Relaxed structures from a DFT study of an O vacancy near the interface of amorphous Al2O3 on amorphous InGaZnO4

They can include metastable forms and reference structures, such as a clean host or a free molecule. Learned potentials proposed many of the starting structures, and made any amorphous part.

A periodic cell (Al104Ga40In40O315Zn40, charge +1, net moment 1 μB), relaxed in HSE06:
539
Lattice="11 11 0 -11 11 0 0 0 25.6374" pbc="T T T"
O 7.566 9.396 0.091
O -3.414 9.46 0.206
O 0.269 9.894 0.21
O 0.265 20.91 0.2
Ga -2.674 3.736 0.294
Ga -2.688 14.741 0.314
In 2.596 3.974 0.492
In 2.598 14.96 0.477
O -5.302 7.196 0.638
Zn 6.845 11.115 0.644
O 5.745 7.272 0.742
Zn -4.06 11.215 0.69
Zn -7.448 11.55 0.694
Zn 3.537 11.552 0.673
In -1.585 9.065 1.038
In -1.645 20.014 0.993
Ga -5.312 5.314 1.079
O -2.024 5.321 1.066
In -0.045 6.127 1.143
In -7.41 7.536 1.072
In 3.59 7.545 1.081
O 1.403 7.703 1.094
O -5.131 14.236 1.139
O -1.984 16.296 1.098
Ga -5.276 16.368 1.078
O 1.418 18.716 1.146
O 3.868 5.426 1.235
O 5.835 14.255 1.2
In -0.026 17.118 1.155
O 3.835 16.415 1.268
O -1.884 2.679 1.607
Zn 0.02 2.878 1.62
O -7.663 9.809 1.584
O 3.335 9.811 1.585
O -7.932 13.229 1.633
O 3.048 13.222 1.63
O -1.911 13.652 1.604
Zn 0.002 13.876 1.603
O 0.399 0.936 1.716
O 0.39 11.94 1.708
Zn 1.455 9.648 1.814
Zn -9.547 9.685 1.833
O 0.944 4.476 2.17
O 0.937 15.46 2.175
O -5.199 11.306 2.315
O 5.798 11.271 2.323
O 8.777 10.527 2.419
O -1.342 7.525 2.508
O -2.21 10.567 2.453
O -1.339 18.52 2.5
Ga -5.18 13.131 2.553
Ga 5.819 13.096 2.56
O -4.622 5.582 2.861
Zn -2.562 5.793 2.924
O -4.612 16.56 2.868
Zn -2.545 16.801 2.941
Ga 10.331 11.269 3.045
O -6.707 7.705 3.077
O 4.275 7.697 3.094
Ga -0.642 11.286 3.066
Ga -8.153 13.03 3.434
Ga 2.845 13.025 3.431
Zn -2.139 2.854 3.512
O 0.396 9.716 3.475
In -6.738 9.879 3.475
In 4.254 9.874 3.479
Zn -2.136 13.857 3.513
O 0.391 20.722 3.482
O 1.063 6.712 3.696
O 1.062 17.705 3.699
O 7.179 13.031 3.792
O -3.832 13.059 3.804
Ga -0.259 7.968 3.945
O -6.395 13.671 3.87
O 4.607 13.652 3.875
Ga -0.255 18.969 3.936
Ga 1.352 4.872 3.965
Zn -6.002 15.681 3.989
Zn 5.003 15.668 3.98
Ga 1.358 15.865 3.964
In -3.624 10.917 4.125
In 7.372 10.898 4.113
O -8.109 11.349 4.108
O 2.885 11.347 4.113
O -1.697 4.551 4.253
Zn 2.872 7.113 4.29
In -4.986 7.333 4.289
In 6.012 7.331 4.283
O -1.687 15.543 4.266
Zn 2.879 18.113 4.264
O -0.898 1.432 4.449
O 1.624 3.003 4.352
O -4.973 9.392 4.395
O 6.015 9.386 4.412
O 1.641 14.004 4.367
O -0.886 12.447 4.467
O 3.209 5.174 4.565
O 3.217 16.176 4.559
O -3.109 6.905 5.007
Zn -9.407 10.184 5.023
Zn 1.59 10.183 5.027
O -3.109 17.898 4.996
O -8.04 8.835 5.119
O 2.954 8.836 5.134
O -2.259 10.072 5.488
O 8.741 10.063 5.474
Ga -5.307 13.408 5.504
Ga 5.69 13.4 5.508
O -4.831 15.207 5.528
O 6.176 15.196 5.517
Zn 0.128 2.964 5.673
O -0.38 8.117 5.737
Zn 0.128 13.969 5.677
O -0.381 19.113 5.729
O 0.859 4.92 5.885
In -2.756 5.008 5.948
O -4.44 11.878 5.929
O 6.564 11.873 5.925
O 0.864 15.918 5.886
In -2.756 16.004 5.951
O -5.951 6.848 6.122
O 5.045 6.845 6.118
In 2.783 4.05 6.387
In 2.786 15.044 6.38
In -1.234 11.543 6.468
In 9.759 11.541 6.452
In -2.355 8.233 6.563
O -6.873 13.331 6.582
O 4.129 13.326 6.588
In -2.354 19.229 6.554
Zn 0.275 6.551 6.722
O -10.187 10.747 6.718
O 0.813 10.745 6.725
Zn 0.277 17.551 6.713
In -7.142 8.307 6.928
In 3.866 8.308 6.934
O -1.278 2.6 7.006
O -1.274 13.6 7.02
Zn 2.731 11.949 7.125
Zn -8.27 11.951 7.12
O 1.486 2.546 7.189
O 1.487 13.543 7.194
O -6.857 10.405 7.291
O 4.146 10.405 7.297
Zn -5.368 5.411 7.386
O -1.613 6.315 7.364
Zn -5.368 16.407 7.38
O -1.612 17.314 7.361
O 1.725 7.71 7.615
O 1.726 18.714 7.608
In -4.633 10.824 7.664
In 6.368 10.822 7.659
O -3.575 4.444 7.778
O -3.942 8.823 7.807
O 7.059 8.819 7.8
O -3.573 15.438 7.78
Ga 0.819 9.323 7.926
Ga 0.818 20.327 7.921
O 3.993 4.503 8.007
O 3.994 15.504 8
O -2.56 11.424 8.133
O 8.441 11.425 8.124
In -2.914 13.556 8.489
In 8.086 13.559 8.482
O -4.917 12.889 8.647
O 6.085 12.891 8.644
Ga -6.582 13.725 8.556
Ga 4.419 13.728 8.557
O -0.865 9.073 8.666
O -0.866 20.071 8.655
In 0.248 3.023 8.823
In 0.249 14.023 8.825
Zn -2.448 5.52 9.006
O -6.807 8.34 9.022
O 4.196 8.339 9.026
Zn -2.447 16.516 9.003
O -7.667 12.181 9.123
O 3.337 12.181 9.129
Ga -7.116 10.237 9.183
Ga 3.887 10.237 9.189
O -5.083 6.125 9.281
O 5.918 6.123 9.273
O -9.025 9.786 9.352
O 1.977 9.787 9.354
O -0.029 1.105 9.572
O -1.572 3.786 9.611
Zn 2.26 7.617 9.579
In 6.296 8.148 9.639
In -4.71 8.151 9.643
O -0.032 12.107 9.582
O -1.572 14.786 9.618
Zn 2.261 18.618 9.576
O -5.303 10.388 9.78
O 5.705 10.385 9.776
O 1.688 3.906 10.001
In -1.627 10.91 9.961
In 9.374 10.912 9.952
O 1.69 14.909 10
Ga -1.012 18.907 10.147
O -2.668 7.059 10.228
Ga -1.011 7.911 10.162
Zn -9.331 11.517 10.174
Zn 1.67 11.518 10.174
O -2.668 18.055 10.223
Ga 4.705 5.301 10.365
O 0.497 6.943 10.403
O -6.469 14.441 10.369
O 4.532 14.446 10.369
Ga 4.706 16.304 10.377
O 0.497 17.942 10.396
Zn 6.143 12.235 10.546
Zn -4.863 12.239 10.553
O -2.91 12.477 10.584
O 8.095 12.479 10.577
O 3.222 6.439 10.765
O 3.222 17.445 10.77
Ga 2.879 3.026 11.177
Ga 2.88 14.028 11.177
O -1.252 9.38 11.323
O -1.253 20.376 11.308
In 1.236 5.354 11.591
In 1.238 16.353 11.587
In -1.824 2.837 11.706
O -8.814 12.434 11.743
O 2.183 12.439 11.742
In -1.821 13.834 11.705
O -7.624 9.375 11.879
O 3.382 9.37 11.869
O -5.555 5.944 12.036
O 5.449 5.938 12.025
Zn -3.458 6.268 11.969
Ga -6.776 7.53 11.999
Ga 4.228 7.526 11.989
O -5.111 8.497 11.959
O 5.893 8.492 11.953
Zn -3.458 17.258 11.963
O -0.072 3.732 12.168
O -5.728 12.222 12.25
O 5.276 12.216 12.239
O -0.068 14.726 12.165
O -2.878 4.514 12.402
Zn -6.006 10.339 12.425
Zn 4.998 10.335 12.422
O -2.872 15.508 12.409
O 2.856 4.27 12.499
O 2.858 15.273 12.498
O -0.845 1.152 12.826
O -0.85 12.153 12.837
Ga 0.977 1.305 13.113
Ga -1.207 8.922 13.117
Ga 0.975 12.307 13.113
Ga -1.209 19.914 13.096
O -2.706 7.747 13.216
O -2.705 18.736 13.21
Ga 2.284 9.119 13.349
Zn 4.359 4.904 13.437
O 0.549 8.268 13.439
Ga -8.721 9.123 13.359
Zn 4.358 15.903 13.447
O 0.546 19.267 13.439
O 3.272 7.352 13.523
O 3.266 18.359 13.533
O 0.631 5.591 13.671
Ga -5.059 13.043 13.714
Ga 5.951 13.041 13.696
O 0.627 16.587 13.665
Ga -4.314 8.434 13.77
Ga 6.688 8.428 13.762
O -3.207 13.193 13.829
O 7.801 13.198 13.809
Al 0.002 3.995 13.916
O 1.534 10.766 13.938
Al -0.001 14.992 13.911
O -9.481 10.764 13.953
O -5.122 14.846 14.026
O 5.878 14.841 14.024
Al -3.237 4.065 14.07
O -4.756 10.182 14.086
O 6.254 10.177 14.078
Al -3.237 15.057 14.074
O 1.025 2.638 14.352
O 1.021 13.638 14.355
O -1.512 9.922 14.605
O 9.48 9.921 14.578
Al 0.663 6.97 14.667
Al 0.662 17.964 14.662
O -1.52 3.883 14.846
In -1.7 12.044 14.807
In 9.307 12.052 14.795
O -1.517 14.877 14.851
O -3.53 5.578 15.051
O -7.911 9.227 15.135
O 3.108 9.228 15.118
O -3.527 16.564 15.062
O -5.255 7.611 15.232
O 5.752 7.599 15.225
Al -7.352 7.507 15.343
Al 3.654 7.505 15.334
O 4.137 5.693 15.357
O -5.687 12.446 15.392
O 5.329 12.446 15.375
O 4.139 16.701 15.365
O -0.788 7.227 15.614
O -0.795 18.218 15.602
Al -9.072 10.433 15.693
Al 1.952 10.439 15.676
Al -4.818 10.926 15.683
Al 6.196 10.926 15.675
Al -5.162 5.688 15.841
O 1.987 6.764 15.767
Al -5.166 16.668 15.836
O 1.98 17.761 15.77
O 3.071 3.398 15.874
O 3.078 14.409 15.865
Al -1.177 19.955 16.027
Al 1.388 2.534 16.12
Al 2.489 5.052 16.128
Al -2.347 6.478 16.06
Al -1.164 8.961 16.069
Al 1.397 13.54 16.117
Al 2.492 16.056 16.138
Al -2.349 17.469 16.067
O -3.179 11.294 16.238
O 7.837 11.295 16.228
O -8.778 12.001 16.332
O 2.238 12.011 16.311
O -0.476 1.881 16.405
O 0.707 4.266 16.397
O -2.803 8.231 16.375
O 8.198 8.224 16.383
O 0.47 9.659 16.381
O -0.473 12.875 16.421
Al -6.411 13.743 16.442
Al 4.609 13.758 16.413
O 0.706 15.268 16.405
O 0.439 20.654 16.404
Al -1.154 3.575 16.679
Al -1.159 14.568 16.68
O -5.469 9.752 16.812
O 5.545 9.75 16.8
O -5.257 15.082 16.792
O 5.757 15.096 16.783
Al -4.483 8.215 16.937
Al 6.509 8.203 16.931
O -2.07 5.136 17.21
O -2.923 13.794 17.232
O 8.082 13.799 17.225
O -2.075 16.129 17.223
O -7.039 7.674 17.303
O 3.976 7.678 17.294
O -4.35 6.39 17.374
O -4.355 17.376 17.376
Al -3.706 4.308 17.623
Al -3.72 15.299 17.627
O -8.295 10.154 17.71
O 2.728 10.17 17.69
Al -6.817 9.318 17.85
Al 4.196 9.324 17.841
Al -3.096 12.144 17.782
Al 7.918 12.15 17.771
O 2.602 5.226 17.89
O 4.306 12.922 17.92
O 2.59 16.224 17.905
O -6.723 12.908 17.954
O 1.524 2.533 18.127
Al 0.981 9.572 18.088
Al 2.641 12.053 18.146
O 1.531 13.53 18.111
Al 0.959 20.565 18.116
Al -8.385 12.037 18.17
Al 2.756 6.891 18.34
Al 2.746 17.89 18.352
O -0.713 3.483 18.536
Al 1.135 4.322 18.495
O -0.714 14.474 18.528
Al 1.114 15.312 18.489
O 1.387 7.947 18.58
O -0.814 9.072 18.552
O 6.502 11.536 18.647
O 1.367 18.933 18.6
O -0.811 20.078 18.621
Al -0.105 1.799 18.745
O -4.26 8.494 18.721
O 6.725 8.482 18.721
O -4.512 11.547 18.667
Al -0.107 12.777 18.705
O -1.67 11.794 18.756
O 9.334 11.818 18.768
O 0.112 5.744 18.871
O -10.149 11.183 18.881
O 0.861 11.172 18.866
O 0.096 16.736 18.901
Al -3.792 6.778 19.143
Al -3.804 17.773 19.145
Al -1.538 5.038 19.217
Al -1.556 16.022 19.209
O -3.537 4.735 19.333
O -2.058 6.823 19.343
Al -0.305 7.425 19.273
O -3.559 15.715 19.342
O -2.074 17.806 19.349
Al -0.331 18.419 19.287
Al -5.902 12.496 19.49
Al 5.128 12.512 19.456
O -6.45 9.342 19.636
O 4.553 9.363 19.629
Al -1.514 10.279 19.651
Al 9.486 10.311 19.67
Al -4.617 9.965 19.79
Al 6.385 9.972 19.778
O 3.489 6.757 19.945
O -7.681 11.847 19.917
O 3.353 11.897 19.878
O 3.469 17.755 19.965
O 1.898 4.257 20.301
O 1.833 15.248 20.308
O -5.043 6.385 20.353
O 5.969 6.394 20.383
O 5.997 13.804 20.438
O 0.459 1.89 20.528
O -3.005 10.165 20.507
O 7.992 10.168 20.503
O 0.43 12.875 20.488
O -5.074 13.812 20.491
Al -6.142 7.758 20.744
Al 4.858 7.779 20.723
Al -10.012 11.173 20.75
Al 0.962 11.159 20.741
Al -4.845 15.63 20.795
Al 6.164 15.623 20.773
O -1.225 4.706 20.947
O -8.956 9.708 20.865
O 2.094 9.748 20.879
Al 3.768 10.5 20.934
O -5.431 11.345 20.889
O 5.581 11.36 20.876
O -1.252 15.662 20.941
Al 2.948 5.487 21.035
O 0.109 7.467 20.998
Al -7.252 10.425 20.964
Al 2.958 16.432 21.006
O 0.071 18.446 21.026
O -0.561 10.323 21.09
O -0.575 21.401 21.116
Al 1.332 3.045 21.446
Al 1.308 13.995 21.439
O -4.803 8.783 21.462
O 6.186 8.81 21.465
O 4.377 15.535 21.615
O 4.389 4.662 21.739
Al 0.087 16.685 21.749
Al 1.679 19.101 21.71
Al 0.062 5.776 21.8
Al 1.667 8.15 21.771
Al -4.426 12.64 21.815
Al 6.625 12.677 21.773
O 3.638 8.185 22.014
O -7.385 8.262 22.003
O 1.828 6.28 22.139
Al -3.405 9.609 22.13
Al 7.572 9.646 22.133
O 1.843 17.258 22.105
O -2.754 13.305 22.227
O 8.259 13.379 22.229
O -3.83 4.848 22.306
O -3.785 15.842 22.311
Al -2.131 4.219 22.392
Al -2.134 15.091 22.353
O -8.302 13.446 22.492
O 2.672 13.441 22.491
O 0.478 3.998 22.627
O -9.957 11.358 22.583
O 0.976 11.427 22.553
O 0.447 14.964 22.612
O 3.854 10.952 22.74
O -7.127 10.923 22.764
Al -0.403 10.204 22.878
Al 4.139 14.329 22.894
Al -6.851 14.358 22.915
Al -0.432 21.317 22.884
O -1.949 9.055 22.992
O 9.028 9.1 22.991
O -4.002 11.097 23.012
O 7.048 11.164 22.989
O -1.216 5.93 23.078
O 5.563 13.276 23.11
O -5.396 13.375 23.135
O -1.124 16.994 23.069
O 0.769 8.824 23.273
Al 2.442 11.842 23.299
Al -8.509 11.856 23.322
O 0.564 19.686 23.28
Al -1.067 18.661 23.492
O -5.981 6.454 23.587
Al -6.853 7.923 23.627
Al 4.203 8.138 23.634
Al -4.44 5.754 23.708
Al -5.642 10.821 23.734
Al 5.365 11.056 23.695
Al -4.195 16.803 23.725
O 5.518 6.938 23.787
Al -1.722 7.443 23.762
Al 8.664 12.732 23.845
Al -2.32 12.689 23.857
O -1.675 3.547 24.181
O -3.421 7.146 24.187
O -5.632 9.122 24.244
O -1.031 11.504 24.176
O 9.98 11.558 24.162
O -1.695 14.54 24.152
Al 0.112 3.925 24.311
O 5.335 9.362 24.288
Al 0.096 14.926 24.306
O -6.917 14.498 24.675
O 4.08 14.497 24.653
O 2.816 19.094 24.74
O 2.876 8.053 24.75
Al 1.06 8.376 25.001
O -8.843 11.542 24.977
O 2.139 11.535 24.961
Al -5.305 13.595 25.025
O -4.326 4.6 25.091
Al 6.436 8.19 25.078
Al 5.73 13.699 25.054
O -4.231 15.728 25.136
Al 1.069 19.4 25.085
O 1.008 5.126 25.211
O -0.73 7.646 25.221
Al -4.435 8.213 25.183
O -5.805 11.793 25.222
O -3.503 12.971 25.164
O 7.5 13.001 25.167
O 1.012 16.112 25.207
O -0.685 18.633 25.237
O 0.579 2.564 25.322
O 5.197 11.893 25.266
O 0.539 13.553 25.307
Al 0.441 0.747 25.491
Al 0.423 11.73 25.479
